Relaxed crystal structures

Sm2As4O9 (P-1), relaxed in r2SCAN:
{"group": "P-1", "cell": {"a": 6.831, "b": 7.596, "c": 9.679, "alpha": 95.87, "beta": 104.15, "gamma": 104.49}, "sites": [["Sm", "2i", 0.2209, 0.0322, 0.4073], ["Sm", "2i", 0.251, 0.5585, 0.3817], ["As", "2i", 0.1811, 0.2759, 0.0678], ["As", "2i", 0.2489, 0.419, 0.7118], ["As", "2i", 0.3083, 0.8501, 0.7051], ["As", "2i", 0.3179, 0.7412, 0.084], ["O", "2i", 0.0031, 0.7263, 0.3311], ["O", "2i", 0.1001, 0.823, 0.9967], ["O", "2i", 0.1282, 0.96, 0.6263], ["O", "2i", 0.1341, 0.6032, 0.6428], ["O", "2i", 0.1759, 0.5164, 0.1186], ["O", "2i", 0.2212, 0.2504, 0.248], ["O", "2i", 0.3436, 0.3702, 0.5604], ["O", "2i", 0.3669, 0.8392, 0.2625], ["O", "2i", 0.4094, 0.8324, 0.552]]}

Sm2As4O9 (P-1), relaxed in PBE0:
{"group": "P-1", "cell": {"a": 6.831, "b": 7.597, "c": 9.85, "alpha": 95.07, "beta": 104.77, "gamma": 104.56}, "sites": [["Sm", "2i", 0.218, 0.0317, 0.4068], ["Sm", "2i", 0.2501, 0.5603, 0.3822], ["As", "2i", 0.1829, 0.2821, 0.0756], ["As", "2i", 0.2504, 0.4178, 0.7071], ["As", "2i", 0.3092, 0.8463, 0.6995], ["As", "2i", 0.317, 0.745, 0.0892], ["O", "2i", 0.001, 0.7267, 0.3346], ["O", "2i", 0.0963, 0.816, 0.9948], ["O", "2i", 0.13, 0.9577, 0.6224], ["O", "2i", 0.1364, 0.602, 0.6406], ["O", "2i", 0.1789, 0.5203, 0.1237], ["O", "2i", 0.2151, 0.2531, 0.2514], ["O", "2i", 0.3443, 0.3719, 0.5598], ["O", "2i", 0.3579, 0.8425, 0.262], ["O", "2i", 0.4102, 0.8318, 0.5507]]}
